Relaxed structures from a DFT study of the reaction Al-O + H2O → Al-OH + H-O of one molecule with one Al-O bond in amorphous HfAl2O5

They can include metastable forms, forms that only their symmetry keeps from distorting, and reference structures, such as a clean host or a free molecule. Many lattices were held, and may come from another functional. Learned potentials proposed many of the starting structures, and made any amorphous part.

A cell of the film with the gas or its products, at a minimum along the reaction's path (28 Al, 2 H, 14 Hf and 71 O atoms), relaxed in r2SCAN+rVV10:
115
Lattice="10.7325 -0.2375 -0.228 -0.2311 10.6139 0.0199 -0.227 0.023 10.953" pbc="T T T"
O 9.457 0.07 -0.032
Hf 3.757 6.571 0.038
Al 8.993 7.218 0.034
Hf 8.823 2.07 0.357
O 4.438 4.786 0.415
O 10.457 8.447 0.36
O 5.572 9.801 0.424
Al 5.472 3.401 0.486
Hf 0.385 5.315 0.722
O 1.92 6.5 0.716
Al 6.177 8.19 0.732
Al 4.59 0.293 1.021
O 0.254 2.516 1.108
O 7.145 3.377 1.166
O 7.868 8.196 1.193
O 2.754 10.046 1.154
O 4.698 2.037 1.319
O 9.475 6.02 1.405
Al 8.04 4.909 1.597
O 4.925 7.309 1.589
Hf 9.438 9.688 1.676
O 8.543 0.997 2.095
O 0.688 0.128 2.331
Al 1.015 1.837 2.527
O 1.051 4.638 2.607
O 6.976 5.976 2.608
O 8.938 3.758 2.776
O 4.786 0.155 2.923
O 2.643 1.602 3.144
Hf 2.326 10.087 3.119
Al 4.456 2.103 3.198
Al 7.924 2.286 3.15
Al 5.237 6.596 3.26
O 4.178 3.972 3.354
Al 7.79 7.421 3.364
O 9.097 8.646 3.405
Al 2.634 4.876 3.494
Al 10.536 3.859 3.591
O 3.401 6.452 3.589
O 1.258 8.507 3.641
O 6.269 2.457 3.7
O 6.173 8.214 3.697
O 0.081 2.363 3.89
Al 5.147 9.587 4.145
O 3.544 8.994 4.433
O 8.402 1.48 4.709
Al 5.358 4 4.824
O 8.593 6.697 4.824
Al 2.531 7.542 4.786
Al 10.109 1.112 4.893
O 1.843 4.113 4.922
O 5.601 5.811 4.912
O 1.002 6.504 4.897
Hf -0.243 8.193 5.027
O 4.459 2.252 5.147
O 0.126 10.503 5.07
O 9.982 4.213 5.233
O 5.559 10.404 5.653
Hf 6.618 1.654 5.842
O 6.97 3.76 5.778
Al 0.704 5.29 6.133
H 7.409 8.083 6.089
Hf 8.424 5.166 6.169
Hf 2.838 3.003 6.278
O 7.452 9.04 6.276
O 3.322 6.887 6.355
O 1.483 8.678 6.373
H 8.484 9.177 6.356
O 4.361 4.312 6.491
O 9.736 8.784 6.526
O 10.552 1.506 6.562
Al 4.923 6.107 6.619
O 10.356 6.192 6.808
O 2.409 1.233 7.059
Al 5.771 9.268 7.091
Hf 0.588 10.441 7.126
O 5.9 7.492 7.238
O 8.069 1.093 7.364
O 1.471 4.327 7.36
O 5.591 2.087 7.55
Al 9.383 2.25 7.659
O 8.884 3.905 7.872
O 8.095 6.225 7.934
O 4.169 9.19 7.867
Hf 2.61 7.976 7.986
Al 5.04 3.698 8.224
O 5.63 5.339 8.225
Hf 9.806 7.569 8.223
O 3.283 3.082 8.548
O 1.975 10.047 8.595
O 10.217 9.791 8.672
O 6.211 10.121 8.656
Al 2.907 1.143 8.822
Al 2.224 4.518 8.905
Al 6.561 6.76 8.871
O 2.984 6.085 9.016
Al 5.889 1.367 9.142
Hf 8.273 10.411 9.118
O 0.911 7.906 9.155
O 9.853 1.812 9.283
Al 8.606 4.974 9.333
O 8.175 8.301 9.408
Al 4.684 9.401 9.624
O 4.355 0.61 9.747
O 5.583 3.05 9.779
O 9.888 6.169 9.847
O 7.358 1.306 10.033
O 5.47 7.694 10.01
O 1.717 1.163 10.176
O 1.134 4.09 10.205
O 3.106 8.548 10.153
Al 0.58 2.424 10.404
O 7.418 5.942 10.392
Hf 1.198 9.519 10.451
O 9.11 3.961 10.735

A cell of the film after the reaction (28 Al, 2 H, 14 Hf and 71 O atoms), relaxed in r2SCAN+rVV10:
115
Lattice="10.7325 -0.2375 -0.228 -0.2311 10.6139 0.0199 -0.227 0.023 10.953" pbc="T T T"
O 9.391 3.93 -0.168
O 9.366 0.025 -0.04
Hf 3.738 6.588 0.057
Al 9.132 7.29 0.121
Hf 8.824 2.045 0.353
O 5.581 9.816 0.419
Al 5.481 3.42 0.491
O 4.481 4.834 0.467
O -0.202 8.739 0.639
O 1.913 6.524 0.736
Hf 0.407 5.309 0.751
Al 6.195 8.225 0.791
Al 4.591 0.309 0.999
O 0.276 2.473 1.122
O 2.762 10.065 1.135
O 7.159 3.314 1.15
O 4.697 2.048 1.306
O 7.884 8.166 1.299
Al 8.038 4.913 1.438
O 9.514 6.05 1.437
O 4.884 7.375 1.592
Hf 9.454 9.766 1.711
O 8.563 1.005 2.118
O 0.715 0.14 2.36
O 6.957 5.948 2.495
Al 1.04 1.846 2.56
O 1.062 4.634 2.617
O 8.946 3.784 2.719
O 4.836 0.153 2.924
Al 7.928 2.337 3.128
Hf 2.367 10.079 3.109
O 2.667 1.584 3.161
Al 4.461 2.085 3.191
Al 5.249 6.574 3.196
Al 7.84 7.391 3.209
O 4.139 3.931 3.347
O 9.121 8.656 3.389
Al 2.637 4.882 3.515
Al 10.507 3.884 3.573
O 3.402 6.459 3.589
O 6.224 8.184 3.647
O 1.302 8.503 3.62
O 6.276 2.535 3.688
O 0.097 2.396 3.903
Al 5.213 9.56 4.149
O 3.596 9.007 4.45
O 8.412 1.537 4.7
Al 5.404 3.947 4.746
O 8.569 6.661 4.742
O 5.598 5.728 4.79
Al 2.528 7.567 4.795
Al 10.115 1.143 4.901
O 1.861 4.126 4.944
O 0.981 6.497 4.894
Hf -0.241 8.188 4.968
O 0.147 10.539 5.05
O 4.494 2.204 5.147
O 9.968 4.215 5.225
O 5.846 10.318 5.634
H 6.587 7.517 5.686
O 6.986 3.781 5.811
Hf 6.651 1.69 5.878
Al 0.68 5.296 6.144
Hf 8.443 5.205 6.167
Hf 2.864 3.008 6.266
O 3.27 6.823 6.349
O 1.557 8.675 6.307
O 5.933 7.611 6.4
O 9.812 8.733 6.436
O 4.396 4.314 6.467
Al 4.882 6.102 6.458
O 10.529 1.477 6.587
H 8.364 9.157 6.607
O 10.282 6.169 6.841
O 2.387 1.255 7.044
Al 5.917 9.279 7.126
Hf 0.588 10.403 7.088
O 8.021 1.226 7.386
O 1.437 4.312 7.36
O 7.715 9.139 7.353
O 5.541 2.141 7.549
Al 9.402 2.277 7.68
O 8.938 3.94 7.891
O 4.359 8.852 7.909
O 7.999 6.226 8.009
Hf 2.584 7.935 7.977
Al 5.028 3.808 8.189
O 5.53 5.571 8.16
Hf 9.66 7.649 8.199
O 3.278 3.116 8.534
O 2.048 10.023 8.527
O 10.164 9.801 8.636
O 6.085 10.243 8.715
Al 2.89 1.16 8.794
Al 2.183 4.512 8.901
O 2.919 6.08 9.051
O 0.83 7.955 9.079
Hf 8.185 10.421 9.062
Al 5.84 1.442 9.15
Al 6.629 6.616 9.17
O 9.831 1.814 9.312
Al 8.692 4.948 9.362
O 8.164 8.213 9.645
Al 4.683 9.398 9.638
O 4.31 0.646 9.768
O 5.571 3.17 9.75
O 9.889 6.194 9.873
O 7.335 1.386 10.006
O 1.673 1.13 10.115
O 5.516 7.674 10.072
O 3.097 8.541 10.142
O 1.136 4.072 10.228
Al 0.571 2.408 10.416
Hf 1.192 9.526 10.407
O 7.41 5.725 10.522

A cell of the film with the gas or its products, at a minimum along the reaction's path (28 Al, 2 H, 14 Hf and 71 O atoms), relaxed in r2SCAN+rVV10:
115
Lattice="10.7325 -0.2375 -0.228 -0.2311 10.6139 0.0199 -0.227 0.023 10.953" pbc="T T T"
O 9.315 4.009 -0.108
O 9.235 -0.007 0.003
Hf 3.799 6.55 0.033
Al 9.008 7.292 0.047
H 2.599 1.466 0.057
Hf 8.763 2.073 0.4
O 10.479 8.491 0.388
O 5.637 9.812 0.389
Al 5.464 3.395 0.543
O 4.289 4.697 0.554
Hf 0.416 5.502 0.743
O 1.962 6.694 0.716
Al 6.233 8.186 0.703
H 3.043 3.284 1.147
O 7.131 3.377 1.148
Al 4.742 0.224 1.201
O -0.02 2.34 1.198
O 2.259 2.709 1.164
O 7.897 8.201 1.24
O 2.871 10.075 1.195
O 4.805 1.975 1.4
O 9.498 6.11 1.437
Al 8.096 4.906 1.451
O 4.977 7.295 1.547
Hf 9.52 9.802 1.744
O 8.463 0.98 2.139
O 0.83 0.172 2.303
Al 1.238 1.929 2.464
O 7.009 5.929 2.526
O 1.052 4.755 2.611
O 8.954 3.761 2.717
O 4.957 0.114 3.013
Al 7.965 2.322 3.178
Al 5.341 6.569 3.228
Al 7.904 7.38 3.217
Hf 2.401 10.079 3.188
Al 4.533 2.048 3.323
O 4.18 3.907 3.433
O 9.176 8.65 3.371
O 2.745 1.488 3.463
Al 10.533 3.86 3.526
Al 2.668 4.893 3.506
O 3.483 6.45 3.575
O 6.274 8.157 3.643
O 6.327 2.518 3.743
O 1.319 8.543 3.741
O 0.211 2.388 3.85
Al 5.3 9.505 4.193
O 3.663 8.991 4.516
O 8.507 1.579 4.727
O 8.696 6.629 4.692
Al 2.599 7.538 4.775
Al 10.213 1.19 4.89
Al 5.441 3.982 4.852
O 1.896 4.135 4.923
O 5.683 5.793 4.894
O 1.083 6.538 4.934
Hf -0.275 8.201 5.102
O 0.093 10.501 5.111
O 10.021 4.212 5.189
O 4.611 2.184 5.251
O 5.962 10.248 5.672
O 7.048 3.773 5.824
Hf 6.759 1.678 5.9
Hf 8.486 5.207 6.135
Al 0.738 5.276 6.088
Hf 2.885 2.982 6.232
O 3.417 6.942 6.371
O 4.396 4.331 6.48
O 1.423 8.686 6.472
Al 5.03 6.169 6.578
O 9.557 8.812 6.551
O -0.093 1.797 6.806
O 10.375 6.221 6.755
O 2.441 1.189 6.997
O 6.131 7.583 7.13
Al 5.725 9.263 7.127
Hf 0.52 10.441 7.153
O 1.486 4.321 7.327
O 8.191 1.122 7.366
O 5.69 2.175 7.571
Al 9.507 2.28 7.735
O 8.983 3.928 7.905
O 4.159 9.184 7.87
O 8.145 6.197 7.951
Hf 2.601 7.961 7.995
Al 5.044 3.779 8.206
O 5.637 5.446 8.205
Hf 9.778 7.598 8.167
O 3.271 3.074 8.513
O 6.253 10.116 8.618
Al 2.954 1.12 8.717
O 10.236 9.761 8.745
O 1.941 10.081 8.652
Al 2.183 4.511 8.884
Al 6.659 6.833 8.861
O 2.993 6.057 9.033
Hf 8.292 10.431 9.098
Al 5.885 1.467 9.156
O 0.91 7.869 9.162
O 10 1.81 9.35
Al 8.658 4.985 9.359
O 8.144 8.281 9.394
O 4.388 0.625 9.647
Al 4.702 9.431 9.624
O 5.496 3.13 9.806
O 7.42 1.445 9.88
O 9.886 6.231 9.877
O 5.494 7.71 9.978
O 3.142 8.529 10.139
O 1.811 1.238 10.223
O 1.041 4.229 10.19
O 7.433 5.954 10.427
Hf 1.227 9.38 10.492
Al 0.612 2.565 10.643

A cell of the film after the reaction (28 Al, 2 H, 14 Hf and 71 O atoms), relaxed in r2SCAN+rVV10:
115
Lattice="10.7325 -0.2375 -0.228 -0.2311 10.6139 0.0199 -0.227 0.023 10.953" pbc="T T T"
O 9.293 4.025 -0.094
O 9.25 0.003 -0.005
H 2.604 1.255 0.049
Hf 3.805 6.586 0.033
Al 9 7.292 0.043
Hf 8.773 2.077 0.393
O 10.47 8.489 0.38
O 5.647 9.847 0.374
Al 5.478 3.434 0.545
O 4.399 4.794 0.554
Hf 0.423 5.517 0.748
O 1.956 6.721 0.712
Al 6.23 8.217 0.701
Al 4.75 0.244 1.196
O -0.029 2.372 1.224
O 2.231 2.7 1.22
H 3.205 2.695 1.227
O 7.133 3.357 1.165
O 7.894 8.218 1.23
O 2.869 10.123 1.174
O 4.745 2.014 1.387
Al 8.1 4.902 1.447
O 9.49 6.121 1.438
O 4.959 7.369 1.56
Hf 9.503 9.799 1.74
O 8.461 0.978 2.134
O 0.816 0.159 2.312
Al 1.214 1.906 2.486
O 6.998 5.936 2.508
O 1.033 4.778 2.617
O 8.944 3.771 2.732
O 4.977 0.132 3
Al 7.957 2.324 3.17
Al 5.335 6.583 3.213
Al 7.906 7.371 3.216
Hf 2.401 10.07 3.171
Al 4.53 2.04 3.364
O 4.179 3.889 3.443
O 9.177 8.64 3.365
O 2.742 1.468 3.481
Al 10.526 3.866 3.527
Al 2.669 4.869 3.475
O 3.477 6.434 3.554
O 6.288 8.161 3.649
O 6.321 2.509 3.745
O 1.319 8.544 3.736
O 0.207 2.394 3.867
Al 5.311 9.511 4.181
O 3.673 8.981 4.48
O 8.5 1.584 4.724
O 8.695 6.622 4.691
Al 2.601 7.528 4.753
Al 10.202 1.197 4.902
Al 5.439 3.992 4.854
O 1.899 4.144 4.918
O 5.676 5.801 4.883
O 1.078 6.547 4.936
Hf -0.277 8.203 5.1
O 0.074 10.504 5.113
O 10.024 4.21 5.196
O 4.612 2.18 5.268
O 5.962 10.256 5.664
O 7.045 3.779 5.817
Hf 6.764 1.685 5.906
Hf 8.489 5.205 6.136
Al 0.741 5.281 6.085
Hf 2.881 2.996 6.235
O 3.418 6.952 6.357
O 4.397 4.338 6.479
O 1.417 8.693 6.465
Al 5.03 6.177 6.572
O 9.548 8.812 6.551
O -0.095 1.803 6.815
O 10.372 6.221 6.755
O 2.432 1.199 6.989
O 6.13 7.59 7.126
Al 5.725 9.269 7.118
Hf 0.513 10.444 7.148
O 1.489 4.333 7.33
O 8.202 1.126 7.374
O 5.7 2.191 7.576
Al 9.52 2.286 7.76
O 8.978 3.929 7.913
O 8.139 6.199 7.948
O 4.158 9.193 7.857
Hf 2.601 7.968 7.981
Al 5.042 3.789 8.211
O 5.631 5.457 8.203
Hf 9.769 7.595 8.161
O 3.267 3.079 8.516
O 1.94 10.08 8.633
O 6.248 10.127 8.609
Al 2.95 1.123 8.702
O 10.236 9.76 8.747
Al 2.181 4.523 8.893
Al 6.654 6.841 8.861
O 2.99 6.071 9.033
O 0.907 7.865 9.147
Hf 8.288 10.43 9.095
Al 5.886 1.477 9.158
O 10.025 1.837 9.376
Al 8.651 4.99 9.362
O 8.136 8.286 9.386
O 4.38 0.639 9.638
Al 4.697 9.446 9.612
O 5.496 3.136 9.812
O 7.423 1.446 9.876
O 9.883 6.234 9.874
O 5.49 7.729 9.98
O 3.139 8.554 10.129
O 1.793 1.213 10.215
O 1.055 4.235 10.212
O 7.427 5.965 10.419
Hf 1.205 9.368 10.468
Al 0.654 2.568 10.693

A cell of the film after the reaction (28 Al, 2 H, 14 Hf and 71 O atoms), relaxed in r2SCAN+rVV10:
115
Lattice="10.7325 -0.2375 -0.228 -0.2311 10.6139 0.0199 -0.227 0.023 10.953" pbc="T T T"
O 9.265 4.008 -0.169
O 9.486 0.107 -0.021
Hf 3.751 6.592 0.056
Al 9.045 7.291 0.063
Hf 8.821 2.101 0.383
O 10.521 8.511 0.404
O 5.597 9.841 0.425
Al 5.451 3.393 0.505
O 4.323 4.728 0.461
Al 6.217 8.227 0.738
Hf 0.377 5.323 0.766
O 1.936 6.489 0.763
Al 4.637 0.283 1.119
O 0.202 2.653 1.124
O 7.107 3.369 1.136
O 7.907 8.234 1.245
O 2.793 10.083 1.194
H 3.017 3.74 1.298
O 4.696 2.032 1.375
O 9.438 6.084 1.404
Al 8.015 4.927 1.455
O 4.963 7.304 1.561
Hf 9.602 9.817 1.732
O 2.288 3.733 1.966
O 8.634 0.986 2.11
O 0.831 0.351 2.303
Al 1.31 2.111 2.479
O 6.996 5.965 2.556
O 8.84 3.734 2.729
O 0.654 5.242 2.928
O 4.838 0.088 2.95
Al 7.988 2.211 3.176
Al 5.349 6.589 3.246
Al 7.914 7.442 3.189
Hf 2.381 10.142 3.182
Al 4.603 2.065 3.308
O 2.791 1.578 3.402
O 4.518 3.975 3.425
Al 2.868 4.733 3.391
O 9.171 8.732 3.392
H 0.739 6.06 3.54
Al 10.327 3.896 3.605
O 3.478 6.394 3.567
O 6.277 8.208 3.613
O 6.379 2.051 3.715
O 1.3 8.575 3.706
O 0.236 2.511 3.846
Al 5.269 9.539 4.146
O 3.645 8.989 4.492
O 8.729 6.673 4.664
Al 2.618 7.533 4.744
O 8.588 1.61 4.754
Al 10.287 1.244 4.882
O 2.049 4.176 4.875
O 1.049 6.607 4.934
Al 5.419 4.126 4.986
O 5.7 5.923 4.981
Hf -0.284 8.302 5.121
O 0.18 10.571 5.105
O 4.624 2.3 5.25
O 10.017 4.252 5.273
O 7.072 3.796 5.672
O 5.913 10.269 5.652
Hf 6.747 1.676 5.833
Al 0.749 5.342 6.111
Hf 8.451 5.296 6.139
Hf 2.915 3.038 6.275
O 3.382 6.987 6.38
O 4.418 4.411 6.532
O 1.399 8.736 6.491
Al 5.011 6.268 6.644
O 9.553 8.878 6.562
O -0.084 1.859 6.81
O 10.377 6.272 6.771
O 2.443 1.271 7.068
Al 5.711 9.314 7.133
O 6.14 7.645 7.173
Hf 0.562 10.509 7.177
O 1.532 4.385 7.315
O 8.159 1.122 7.367
O 5.736 2.22 7.546
Al 9.432 2.325 7.654
O 8.901 3.971 7.861
O 4.164 9.195 7.899
O 8.155 6.272 7.955
Hf 2.573 8.019 8.028
Al 5.088 3.816 8.229
O 5.663 5.495 8.23
Hf 9.807 7.66 8.191
O 3.322 3.144 8.537
O 1.984 10.112 8.636
O 6.25 10.169 8.615
O 10.251 9.845 8.728
Al 2.918 1.207 8.838
Al 2.226 4.556 8.889
Al 6.664 6.89 8.892
O 2.985 6.122 9.037
Hf 8.535 -0.139 9.097
Al 5.915 1.459 9.128
O 0.9 7.959 9.207
O 9.845 1.873 9.298
Al 8.639 5.033 9.336
O 8.19 8.337 9.431
Al 4.695 9.457 9.649
O 4.398 0.663 9.683
O 5.579 3.132 9.784
O 9.925 6.203 9.893
O 7.361 1.333 10.043
O 5.508 7.77 9.999
O 1.745 1.257 10.216
O 1.093 4.146 10.152
O 3.118 8.575 10.182
Al 0.563 2.486 10.425
O 7.43 5.994 10.409
Hf 1.219 9.58 10.489

A cell of the film with the gas or its products, at a minimum along the reaction's path (28 Al, 2 H, 14 Hf and 71 O atoms), relaxed in r2SCAN+rVV10:
115
Lattice="10.7325 -0.2375 -0.228 -0.2311 10.6139 0.0199 -0.227 0.023 10.953" pbc="T T T"
O 9.415 3.971 -0.161
O 9.433 0.016 -0.055
Al 9.011 7.247 0.048
O 10.53 8.416 0.34
Hf 8.925 2.047 0.358
Al 5.563 3.352 0.407
O 4.613 4.814 0.434
O 5.496 9.825 0.534
Hf 0.421 5.396 0.738
O 2.115 6.671 0.853
O 7.199 3.332 1.095
Al 4.509 0.261 1.244
O 4.802 2.004 1.242
O 0.309 2.536 1.2
O 7.92 8.184 1.167
O 2.804 9.818 1.2
Al 6.169 8.373 1.263
Al 8.05 4.918 1.425
O 9.498 6.054 1.412
O 4.707 7.344 1.696
Hf 9.599 9.757 1.705
O 0.806 0.193 2.067
O 8.639 0.978 2.091
Hf 2.664 8.086 2.315
O 6.916 6.001 2.48
Al 1.313 1.773 2.621
O 0.935 4.818 2.632
O 2.787 2.793 2.691
O 8.897 3.762 2.716
O 4.701 0.317 3.049
Al 4.592 2.284 3.106
Al 7.98 2.259 3.102
Al 5.117 6.088 3.123
Al 7.846 7.434 3.198
O 6.399 8.62 3.161
O 4.669 4.284 3.295
Al 2.646 4.517 3.312
O 9.218 8.579 3.318
Al 10.473 3.828 3.494
O 3.201 6.276 3.457
O 1.283 8.407 3.604
O 6.359 2.235 3.665
H 3.09 0.321 3.864
O 0.18 2.362 3.879
Al 5.186 9.607 4.025
O 2.28 0.797 4.149
O 3.764 8.606 4.151
H 1.584 0.132 4.434
O 8.476 1.581 4.718
O 8.592 6.664 4.713
Hf 10.415 7.958 4.834
Al 10.148 1.169 4.893
O 1.963 4.148 4.942
O 5.6 5.995 4.932
O 4.488 2.451 5.04
Al 5.38 4.163 4.983
Al 2.527 7.551 4.984
O 1.02 6.574 5.057
O -0.055 10.441 5.095
O 10.006 4.204 5.166
O 5.791 10.249 5.611
O 6.996 3.814 5.726
Hf 6.684 1.677 5.757
Al 0.728 5.225 6.095
Hf 8.491 5.211 6.142
Hf 2.89 2.991 6.277
O 1.54 8.751 6.327
O 3.41 6.968 6.445
O 4.399 4.418 6.533
O 9.614 8.735 6.553
Al 5.035 6.283 6.656
O -0.149 1.742 6.805
O 10.332 6.116 6.833
O 2.393 1.247 7.078
Al 5.693 9.295 7.122
Hf 0.517 10.44 7.145
O 6.173 7.636 7.184
O 8.103 1.103 7.355
O 1.434 4.251 7.351
O 5.614 2.147 7.452
Al 9.433 2.241 7.703
O 8.899 3.88 7.874
O 4.177 9.146 7.928
O 8.101 6.16 7.974
Hf 2.557 8.023 8.034
Al 5.07 3.805 8.184
Hf 9.763 7.557 8.187
O 5.561 5.529 8.296
O 3.327 3.121 8.539
O 1.955 10.067 8.593
O 6.248 10.115 8.627
O 10.207 9.823 8.683
Al 2.936 1.146 8.811
Al 2.186 4.481 8.878
O 2.879 6.074 9.01
Al 6.675 6.868 8.95
Al 5.946 1.423 9.058
O 0.864 7.96 9.146
Hf 8.271 10.405 9.109
O 9.955 1.852 9.334
Al 8.659 4.949 9.34
O 8.141 8.25 9.392
O 4.43 0.626 9.611
O 5.666 3.118 9.683
Al 4.713 9.423 9.716
O 9.923 6.174 9.86
O 7.412 1.355 9.98
O 5.482 7.697 10.115
O 3.107 8.533 10.126
O 1.801 1.182 10.221
O 1.209 4.133 10.282
O 7.466 5.883 10.447
Al 0.667 2.449 10.524
Hf 1.171 9.598 10.465
Hf 3.786 6.566 10.761

A cell of the film after the reaction (28 Al, 2 H, 14 Hf and 71 O atoms), relaxed in r2SCAN+rVV10:
115
Lattice="10.7325 -0.2375 -0.228 -0.2311 10.6139 0.0199 -0.227 0.023 10.953" pbc="T T T"
O 9.51 3.964 -0.159
O 9.525 0.033 -0.06
Al 8.992 7.277 0.03
Hf 8.961 2.059 0.352
Al 5.595 3.35 0.397
O 4.697 4.85 0.506
O 5.476 9.809 0.534
O -0.18 8.698 0.625
Hf 0.453 5.491 0.68
O 2.135 6.728 0.805
O 7.247 3.363 1.03
O 7.921 8.34 1.05
Al 4.481 0.26 1.222
O 4.838 1.994 1.226
O 0.335 2.32 1.238
O 2.75 9.811 1.208
Al 8.051 4.956 1.425
O 9.498 6.088 1.382
Al 6.198 8.44 1.351
O 4.753 7.387 1.676
Hf 9.459 9.744 1.693
O 8.643 0.961 2.087
Hf 2.726 8.04 2.317
O 0.794 0.121 2.511
O 0.908 4.801 2.542
O 6.931 6.066 2.484
O 2.803 2.793 2.614
O 8.841 3.823 2.74
Al 1.312 1.83 2.786
O 4.662 0.295 3.023
Al 5.099 6.005 3.048
Al 4.625 2.231 3.103
Al 8.052 2.246 3.15
H 0.995 10.008 3.074
Al 2.632 4.494 3.223
O 6.424 8.68 3.2
O 4.74 4.203 3.283
O 3.231 6.189 3.251
O 9.178 8.488 3.285
Al 7.75 7.41 3.418
Al 10.44 3.919 3.464
O 6.41 2.127 3.632
O 1.332 8.536 3.609
O 0.013 2.445 3.822
Al 5.15 9.639 4.037
O 3.801 8.537 4.172
O 2.14 1.448 4.601
H 2.467 0.557 4.785
O 8.511 1.579 4.768
Al 10.205 1.185 4.897
O 1.938 4.203 4.855
O 5.555 5.995 4.88
O 8.537 6.705 4.857
Hf 10.371 8.012 4.861
Al 5.378 4.156 4.988
O 1.027 6.659 5.012
O 4.592 2.408 5.053
O 10.035 4.282 5.144
Al 2.47 7.735 5.086
O -0.144 10.406 5.147
O 5.788 10.244 5.615
Hf 6.686 1.669 5.733
O 7.013 3.822 5.695
Hf 2.819 2.879 6.112
Al 0.795 5.268 6.05
Hf 8.521 5.162 6.188
O 1.558 8.797 6.345
O 3.373 6.971 6.449
O 4.347 4.38 6.486
Al 4.998 6.256 6.613
O 9.579 8.723 6.581
O -0.093 1.791 6.805
O 10.393 6.116 6.847
O 2.409 1.223 7.149
O 6.164 7.606 7.143
Al 5.712 9.276 7.117
Hf 0.533 10.482 7.156
O 1.472 4.235 7.29
O 8.164 1.069 7.394
O 5.665 2.129 7.452
Al 9.475 2.229 7.722
O 8.913 3.863 7.897
O 4.188 9.149 7.909
O 8.126 6.144 7.985
Al 5.035 3.763 8.141
Hf 2.579 8.015 8.07
O 5.569 5.485 8.232
Hf 9.786 7.546 8.179
O 3.334 3.086 8.575
O 1.978 10.043 8.605
O 6.274 10.093 8.622
O 10.24 9.819 8.686
Al 2.969 1.159 8.847
Al 2.192 4.44 8.843
Al 6.668 6.837 8.89
O 2.895 6.041 9.022
Al 5.976 1.425 9.067
Hf 8.295 10.394 9.101
O 0.883 7.931 9.167
O 10.001 1.863 9.352
Al 8.67 4.939 9.363
O 8.167 8.249 9.368
O 4.465 0.613 9.619
O 5.679 3.123 9.665
Al 4.747 9.413 9.7
O 9.912 6.199 9.855
O 7.43 1.313 10.016
O 5.474 7.669 10.008
O 3.142 8.527 10.128
O 1.833 1.149 10.253
O 1.236 4.124 10.301
Hf 1.202 9.566 10.447
O 7.471 5.879 10.451
Al 0.713 2.429 10.571
Hf 3.848 6.562 10.735

A cell of the film after the gas was taken out (28 Al, 14 Hf and 70 O atoms), relaxed in r2SCAN+rVV10:
112
Lattice="10.7325 -0.2375 -0.228 -0.2311 10.6139 0.0199 -0.227 0.023 10.953" pbc="T T T"
O 9.403 3.993 -0.132
O 9.482 0.039 -0.049
Al 9.008 7.278 0.049
Hf 8.904 2.058 0.351
Al 5.539 3.351 0.441
O 4.599 4.823 0.452
O 5.48 9.822 0.53
O -0.18 8.684 0.576
Hf 0.442 5.471 0.739
O 2.123 6.707 0.854
O 0.282 2.492 1.13
O 7.186 3.328 1.12
Al 4.49 0.264 1.24
O 7.917 8.214 1.16
O 2.767 9.853 1.162
O 4.743 2.016 1.263
Al 6.175 8.407 1.312
Al 8.064 4.927 1.403
O 9.514 6.082 1.42
O 4.715 7.355 1.697
Hf 9.624 9.772 1.721
O 8.629 1.003 2.085
O 0.819 0.19 2.286
Hf 2.68 8.138 2.318
Al 1.186 1.847 2.524
O 6.914 5.999 2.473
O 0.965 4.747 2.598
O 8.906 3.782 2.717
O 2.732 2.62 2.871
O 4.743 0.293 3.028
Al 7.958 2.29 3.096
Al 5.095 6.066 3.111
Al 4.55 2.179 3.16
Al 7.834 7.428 3.227
O 6.397 8.621 3.186
O 4.593 4.252 3.287
Al 2.655 4.474 3.345
O 9.194 8.596 3.314
Al 10.473 3.86 3.514
O 3.183 6.263 3.455
O 1.269 8.366 3.568
O 6.338 2.31 3.699
O 0.189 2.391 3.882
Al 5.162 9.604 4.042
O 3.763 8.575 4.148
O 8.48 1.575 4.698
O 8.598 6.67 4.72
Hf 10.436 8.002 4.802
Al 10.164 1.157 4.867
Al 5.402 4.101 4.946
O 5.61 5.948 4.903
O 1.948 4.171 4.973
Al 2.528 7.493 4.955
O 4.45 2.41 5.066
O 0.987 6.567 5.054
O -0.014 10.456 5.09
O 9.995 4.206 5.185
O 5.797 10.246 5.616
Hf 6.712 1.66 5.785
O 7.008 3.799 5.751
Al 0.71 5.235 6.121
Hf 8.482 5.223 6.151
Hf 2.893 3.043 6.32
O 1.546 8.725 6.313
O 3.414 6.932 6.429
O 4.438 4.403 6.527
O 9.621 8.731 6.537
Al 5.048 6.252 6.633
O -0.139 1.761 6.783
O 10.327 6.094 6.869
O 2.423 1.253 7.026
Al 5.714 9.279 7.118
Hf 0.537 10.447 7.088
O 6.182 7.615 7.155
O 8.115 1.097 7.341
O 1.427 4.27 7.383
O 5.64 2.149 7.474
Al 9.434 2.254 7.67
O 8.887 3.886 7.886
O 4.195 9.13 7.914
O 8.108 6.173 7.988
Hf 2.571 8.016 8.005
Al 5.096 3.798 8.196
Hf 9.772 7.569 8.173
O 5.58 5.517 8.293
O 3.331 3.131 8.54
O 1.975 10.065 8.549
O 6.266 10.107 8.622
O 10.225 9.828 8.659
Al 2.943 1.137 8.775
Al 2.195 4.496 8.903
Al 6.676 6.866 8.943
O 2.898 6.079 9.015
Al 5.941 1.416 9.075
O 0.879 7.95 9.129
Hf 8.297 10.41 9.114
O 9.926 1.862 9.305
Al 8.668 4.962 9.349
O 8.157 8.266 9.395
O 4.425 0.616 9.599
O 5.651 3.107 9.716
Al 4.722 9.415 9.704
O 9.926 6.196 9.867
O 7.406 1.332 9.99
O 5.477 7.694 10.078
O 3.111 8.538 10.111
O 1.787 1.195 10.166
O 1.199 4.15 10.296
Hf 1.188 9.589 10.413
Al 0.647 2.459 10.458
O 7.472 5.895 10.459
Hf 3.803 6.585 10.763
